Relaxed structures from a DFT study of amorphous Ti38B25N37

They can include metastable forms and reference structures, such as a clean host or a free molecule. Learned potentials proposed many of the starting structures, and made any amorphous part.

A host's cell (B30N45Ti45), relaxed in r2SCAN with forces of up to 0.18 eV/Å left:
120
Lattice="10.5247 0.2052 0.09 0.2032 10.8167 -0.1243 0.0909 -0.1269 10.5253" pbc="T T T"
N 9.851 1.664 0.115
Ti 8.315 3.233 0.114
Ti 6.718 9.249 0.088
Ti 5.384 3.088 0.249
Ti 1.225 0.599 0.306
B 4.852 5.18 0.357
Ti 2.134 6.394 0.46
N 0.583 9.579 0.626
Ti 4.369 0.228 0.846
N 10.542 7.151 1.014
Ti 9.058 10.917 0.962
N 8.257 5.156 1.115
B 6.929 1.617 1.176
Ti 10.468 4.856 1.184
B 0.867 8.22 1.22
N 4.097 2.187 1.336
B 9.997 2.249 1.439
Ti 8.552 7.046 1.529
N 4.954 9.223 1.5
N 6.898 3.006 1.688
Ti 4.577 7.174 1.681
N 7.444 9.872 1.789
Ti 3.543 4.209 2.017
N 2.262 0.676 2.191
Ti 6.334 4.99 2.211
B 2.361 7.998 2.195
B 6.724 0.369 2.327
B 3.206 1.78 2.394
B 3.808 9.162 2.421
B 1.604 5.092 2.508
N 6.538 7.018 2.566
B 2.73 6.355 2.777
Ti 1.235 10.038 2.756
B 9.565 1.287 2.872
Ti 5.551 2.088 2.938
Ti 8.702 3.746 2.914
N 9.752 10.674 2.903
Ti 1.087 2.297 3.135
Ti 6.167 9.058 3.14
N 9.01 7.795 3.363
B 0.367 4.452 3.527
Ti 0.499 6.887 3.48
B 4.156 5.97 3.663
B 3.37 2.741 3.767
N 9.626 5.324 3.85
B 5.583 6.868 3.784
N 9.3 2.213 3.919
N 7.118 4.507 3.937
B 6.538 0.609 4.199
Ti 7.975 6.382 4.295
Ti 3.348 8.172 4.319
Ti 9.251 9.403 4.253
Ti 3.116 0.498 4.394
N 1.107 0.768 4.545
N 7.22 10.192 4.588
N 0.832 3.569 4.721
Ti 2.402 4.872 4.656
B 0.955 8.762 4.822
N 5.961 1.717 4.897
N 6.194 7.313 5.016
B 1.087 10.408 5.191
B 7.103 3.994 5.275
Ti 4.581 3.021 5.539
Ti 10.154 2.251 5.63
N 0.91 6.169 5.567
B 1.656 7.445 5.647
N 4.078 10.015 5.735
N 8.288 3.526 6.027
Ti 10.042 4.898 6.038
B 7.38 9.916 6.03
N 5.95 4.352 6.159
Ti 4.723 6.161 6.15
N 8.559 9.023 6.183
N 8.605 6.302 6.301
N 2.99 7.453 6.321
N 3.458 1.684 6.545
N 3.334 4.526 6.548
Ti 9.991 7.692 6.553
B 3.948 0.367 6.661
Ti 2.323 9.443 6.727
Ti 7.08 7.638 6.754
Ti 7.774 1.76 6.922
N 9.474 0.793 7.063
Ti 2.117 3.033 7.144
B 0.421 10.713 7.101
N 7.046 10.84 7.188
N 10.591 3.325 7.311
Ti 7.413 5.016 7.315
Ti 1.884 5.807 7.396
N 5.308 7.787 7.618
Ti 5.415 9.775 7.621
Ti 8.842 9.885 7.981
B 0.328 4.173 8.226
B 5.632 6.51 8.268
B 1.4 0.318 8.398
Ti 4.554 4.368 8.39
Ti 3.475 7.634 8.529
N 9.647 8.073 8.619
Ti 3.839 1.227 8.707
Ti 10.162 1.95 8.708
N 8.064 2.459 8.681
N 5.485 2.528 8.757
B 2.851 9.959 8.817
N 1.758 1.702 8.974
B 6.808 3.316 8.954
B 8.252 7.68 8.959
N 1.636 6.939 9.079
Ti 0.797 8.782 9.192
Ti 6.79 0.881 9.418
Ti 10.393 6.291 9.395
N 5.564 10.361 9.5
Ti 1.978 3.559 9.816
N 10.394 4.144 9.761
N 8.264 10.281 9.792
B 5.038 6.504 9.895
Ti 6.963 5.586 9.973
N 3.244 10.609 10.034
N 7.85 7.454 10.341
N 3.696 4.345 10.414
N 3.949 7.312 10.354

A host's cell (B30N45Ti45), relaxed in r2SCAN with forces of up to 0.20 eV/Å left:
120
Lattice="10.6804 0.2176 0.1712 0.2176 10.8489 0.3261 0.179 0.3321 10.3072" pbc="T T T"
Ti 2.5 1.887 0.236
N 4.802 1.344 0.41
B 1.917 6.404 0.4
N 5.867 4.803 0.585
N 9.201 6.002 0.638
N 4.267 8.262 0.701
B 10.625 2.173 0.826
N 7.43 7.902 0.852
N 7.666 2.174 0.986
Ti 5.714 6.817 1.015
Ti 2.244 8.67 0.993
Ti 8.097 4.282 1.134
Ti 4.418 10.271 1.098
Ti 0.393 10.643 1.139
N 2.49 10.742 1.172
N 10.19 3.486 1.278
B 8.168 6.768 1.361
N 1.014 7.017 1.397
Ti 6.736 0.367 1.494
N 3.126 3.343 1.479
Ti 0.269 5.098 1.627
N 9.442 9.413 1.848
B 6.761 2.49 2.19
Ti 4.532 1.961 2.342
Ti 9.147 1.964 2.523
Ti 2.731 6.414 2.587
N 5.863 9.67 2.58
Ti 5.775 4.517 2.659
B 7.465 6.129 2.848
Ti 7.559 8.588 2.762
Ti 10.561 8.131 2.924
B 9.428 10.438 2.905
B 2.879 3.392 2.954
N 4.623 6.336 3.043
N 7.523 3.393 3.059
B 6.006 6.744 3.224
B 5.081 10.714 3.256
Ti 2.445 10.914 3.267
N 1.92 4.561 3.431
N 10.058 6.022 3.445
N 2.516 1.952 3.505
B 2.368 8.512 3.556
B 10.923 10.762 3.577
N 8.149 10.868 3.59
N 4.34 3.499 3.657
B 8.818 6.768 3.726
Ti 4.736 8.413 3.704
N 1.423 7.524 4.032
N 10.034 2.83 4.105
Ti 8.809 4.441 4.1
N 5.035 0.509 4.215
N 8.758 8.062 4.433
Ti 0.882 5.755 4.596
N 3.008 9.394 4.572
Ti 1.19 2.888 4.717
Ti 3.614 4.839 4.926
B 0.423 10.924 5.035
B 9.888 1.707 5.052
Ti 9.176 9.884 5.085
Ti 6.756 1.04 5.151
Ti 4.093 1.997 5.193
Ti 7.083 6.619 5.259
N 5.618 8.325 5.64
B 6.348 4.292 5.744
N 5.431 5.376 5.684
N 6.006 2.849 5.783
N 7.797 4.555 5.777
N 2.7 6.304 5.879
N 0.349 9.708 5.866
N 8.769 1.787 6.034
Ti 1.858 8.233 5.984
N 2.835 3.425 6.116
Ti 4.199 9.983 6.069
N 10.814 4.838 6.181
N 2.83 0.822 6.525
B 2.189 2.182 6.761
Ti 4.401 6.901 6.756
N 7.83 10.433 6.759
B 5.433 1.973 6.854
B 8.5 0.688 7.002
Ti 6.937 8.68 7.085
Ti 7.53 2.91 7.247
Ti 9.137 5.291 7.207
N 7.737 6.818 7.222
Ti 10.535 2.267 7.347
Ti 1.516 5.408 7.256
N 3.34 8.804 7.318
N 0.702 7.359 7.418
N 9.628 0.496 7.93
Ti 3.93 3.54 7.897
Ti 10.528 9.379 7.854
N 9.241 3.448 8.238
N 5.568 2.282 8.311
Ti 2.443 0.334 8.407
B 1.686 2.652 8.416
N 4.579 5.4 8.419
B 8.358 7.199 8.51
Ti 6.646 11.146 8.466
Ti 2.284 7.857 8.671
N 8.972 8.49 8.73
Ti 6.588 5.741 8.784
Ti 4.715 8.947 8.935
B 4.487 6.724 9.005
B 2.204 4.101 9.096
B 8.258 4.224 9.088
N 4.716 10.892 9.241
B 4.637 1.479 9.263
B 10.828 11.182 9.347
B 0.605 1.695 9.39
B 8.797 5.869 9.53
Ti 10.601 7.162 9.476
B 0.96 9.498 9.541
Ti 8.8 1.783 9.569
Ti 10.638 4.147 9.595
B 1.596 5.524 9.627
Ti 6.281 3.225 10.162
N 7.651 11.075 10.155
Ti 3.781 5.027 10.431
B 3.739 7.368 10.447
Ti 8.84 9.611 10.357

A host's cell (B30N45Ti45), relaxed in r2SCAN with forces of up to 0.14 eV/Å left:
120
Lattice="10.757 0.0076 -0.1436 0.0076 10.4254 -0.0418 -0.1415 -0.0412 10.4814" pbc="T T T"
N 7.994 1.995 -0.066
N 9.919 3.97 -0.13
N 5.076 5.279 0.005
Ti 6.423 9.277 0.09
N 7.402 5.934 0.43
Ti 1.046 6.962 0.36
B 6.889 1.232 0.536
Ti 9.975 2.113 0.553
B 2.331 5.094 0.589
Ti 6.372 3.606 0.679
N 8.486 9.411 0.719
Ti 4.714 1.119 0.767
N 4.444 3.026 0.873
B 5.941 6.027 0.894
Ti 2.603 9.952 0.861
Ti 2.409 2.475 1.181
Ti 10.463 9.696 1.258
N 10.595 7.784 1.565
N 1.089 0.911 1.697
B 2.679 6.318 1.724
B 5.45 7.443 1.727
N 6.446 0.532 1.822
B 10.256 6.434 1.84
Ti 0.406 4.442 1.901
Ti 4.138 4.679 1.932
B 3.741 7.649 2.177
N 3.523 1.176 2.534
N 10.22 2.727 2.578
N 7.156 3.444 2.576
N 9.431 5.515 2.619
Ti 7.43 6.185 2.584
N 3.173 8.955 2.612
Ti 7.958 9.781 2.586
B 0.065 1.361 2.685
N 2.186 3.694 2.768
Ti 1.436 7.673 3.036
B 6.312 8.157 2.987
Ti 4.782 10.176 3.188
B 3.343 6.326 3.302
N 7.764 7.946 3.27
B 6.163 4.193 3.387
B 10.035 0.167 3.474
Ti 1.862 0.007 3.563
Ti 6.811 1.783 3.584
Ti 8.858 3.87 3.614
N 4.849 3.679 3.695
Ti 3.251 2.628 3.962
B 1.762 4.421 3.965
B -0.014 9.105 3.963
N 6.628 5.339 4.178
N 10.5 7.75 4.233
N 5.521 8.501 4.209
B 8.655 0.669 4.383
Ti -0.036 5.808 4.421
B 2.316 6.077 4.646
N 8.392 2.105 4.728
Ti 10.584 2.163 4.809
Ti 3.573 8.136 4.763
N 5.693 0.88 4.967
Ti 4.583 5.309 5.006
N 3.43 10.221 4.952
Ti 8.711 8.147 5.108
B 0.269 10.341 5.076
B 5.645 7.565 5.32
B 4.316 0.858 5.429
N 9.07 5.182 5.42
N 8.167 10.053 5.355
B 10.076 4.205 5.751
N 3.618 1.947 6.048
Ti 6.197 9.587 5.969
N 6.914 7.608 6.131
Ti 0.854 8.291 6.069
Ti 1.728 4.428 6.199
Ti 7.278 5.645 6.151
Ti 1.898 0.829 6.254
B 2.916 6.445 6.27
Ti 7.585 1.399 6.585
Ti 9.772 10.129 6.723
N 0.906 2.417 6.785
N 2.823 7.896 6.769
B 4.15 2.974 6.879
N 5.443 5.144 6.983
N 9.687 8.047 6.965
B 5.682 3.612 7.174
Ti 9.998 5.978 7.218
B -0.082 3.38 7.258
B 3.884 5.315 7.264
N 7.028 3.115 7.421
Ti 4.84 7.454 7.386
N 3.254 3.98 7.473
N 4.992 9.597 7.628
N 0.981 9.946 7.584
N 9.216 1.31 7.754
N 8.166 5.661 8.089
Ti 7.867 7.894 8.053
B 6.378 10.22 8.106
Ti 1.947 6.687 8.262
Ti 2.813 9.316 8.419
Ti 8.727 3.112 8.617
Ti 0.488 1.263 8.719
Ti 6.325 5.226 8.856
Ti -0.114 8.703 8.914
Ti 6.067 2.006 8.96
B 4.79 10.33 8.969
N 4.211 1.316 9.126
N 6.019 7.343 9.115
N 0.033 6.304 9.158
Ti 8.403 0.186 9.373
B 2.771 1.289 9.527
Ti 3.686 3.917 9.542
Ti 0.732 4.168 9.481
N 1.961 2.51 9.59
N 2.434 5.436 9.671
N 1.892 8.258 9.741
N 10.391 0.169 9.949
Ti 9.107 5.721 9.921
B 7.116 7.205 10.126
B 8.407 8.403 10.13
N 4.248 9.477 10.131
Ti 3.982 7.185 10.28

A host's cell (B30N45Ti45), relaxed in r2SCAN with forces of up to 0.23 eV/Å left:
120
Lattice="11.1993 0.0261 0.0074 0.0209 10.5335 -0.2308 0.0058 -0.2299 10.4863" pbc="T T T"
B 0.66 3.239 -0.061
Ti 6.359 7.59 0.029
Ti 3.501 0.599 0.111
B 3.284 3.093 0.07
N 5.172 9.641 0.073
Ti 3.224 6.42 0.183
N 1.961 10.129 0.325
Ti 5.359 4.141 0.406
B 4.357 8.456 0.384
Ti 0.534 1.05 0.478
Ti 8.599 4.763 0.453
N 7.184 3.192 0.783
N 9.965 0.019 0.917
N 4.19 2.504 1.019
B 10.538 3.059 0.959
Ti 8.697 1.747 1.223
N 1.481 7.027 1.295
Ti 8.523 9.266 1.437
B 5.033 6.013 1.466
Ti 0.867 5.111 1.655
Ti 2.554 8.795 1.651
N 7.224 0.292 1.75
N 7.13 8.056 1.811
B 4.486 7.513 1.942
B 10.62 10.22 1.937
Ti 5.661 9.553 2.034
B 0.079 2.163 2.344
N 8.254 5.346 2.273
N 5.37 4.905 2.396
N 10.224 8.929 2.513
N 0.289 0.725 2.617
N 3.813 10.081 2.723
Ti 6.977 3.641 2.825
N 2.28 4.361 2.822
Ti 0.311 7.535 2.942
Ti 4.024 3.019 3.044
Ti 6.467 6.71 2.97
Ti 9.733 4.053 3.075
N 10.94 5.722 3.143
N 8.692 2.343 3.215
Ti 3.678 5.746 3.344
N 0.291 2.968 3.493
Ti 7.432 0.909 3.708
N 5.796 2.111 3.746
B 8.265 5.635 3.679
B 1.404 3.792 3.864
Ti 1.833 0.139 3.981
N 2.879 1.789 4.144
Ti 4.304 8.403 4.133
N 6.138 9.821 4.294
Ti 10.218 1.626 4.438
Ti 4.522 0.643 4.488
Ti 9.747 9.297 4.541
N 4.15 4.249 4.7
B 7.995 6.936 4.828
B 6.545 8.507 4.867
N 0.111 0.01 5.023
Ti 10.181 6.026 4.951
N 3.271 6.848 4.98
N 11.06 7.774 4.995
B 6.385 2.734 5.054
N 2.997 9.608 5.072
N 1.514 4.087 5.297
B 5.419 4.115 5.38
Ti 1.779 8.075 5.42
Ti 7.736 4.595 5.558
B 8.688 0.643 5.953
Ti 2.817 2.512 6.021
B 10.041 3.719 5.966
Ti 2.893 5.281 6.088
B 7.856 8.399 6.053
B 7.621 2.099 6.189
B 0.502 4.468 6.27
Ti 6.667 -0.077 6.487
B 9.552 2.112 6.514
N 5.8 4.943 6.542
Ti 5.943 6.994 6.469
N 4.442 1.014 6.617
B 8.139 6.75 6.554
B 8.902 9.663 6.637
Ti 2.638 10.383 6.786
Ti 10.893 0.266 6.926
N 1.144 9.093 7.034
N 1.519 1.488 7.126
Ti 10.602 7.995 7.082
B 8.59 3.297 7.248
Ti 5.434 2.717 7.254
B 0.937 5.843 7.344
N 3.514 3.721 7.354
N 9.094 6.529 7.64
Ti 10.211 4.931 7.884
B 4.646 0.537 8.053
B 2.385 6.321 8.088
Ti 7.327 5.116 8.188
N 5.215 7.235 8.231
Ti 4.53 5.156 8.366
N 5.939 0.907 8.57
B 1.232 1.412 8.559
N 3.544 -0.11 8.733
N 8.667 3.699 8.717
Ti 1.989 4.064 8.8
N 2.605 7.52 8.928
N 0.059 0.537 8.974
N 5.856 3.837 8.959
Ti 1.31 9.189 8.979
Ti 9.945 2.208 9.134
B 4.136 7.399 9.159
N 10.829 8.229 9.23
Ti 9.599 9.878 9.245
Ti 7.194 2.444 9.348
Ti 9.143 7.095 9.508
Ti 0.745 6.583 9.618
N 8.453 0.975 9.656
B 1.987 2.09 9.891
B 0.028 4.42 9.881
N 7.981 8.712 9.888
N 7.541 5.897 10.019
Ti 6.851 10.317 9.991
N 3.467 4.273 10.144
N 10.286 5.52 10.148
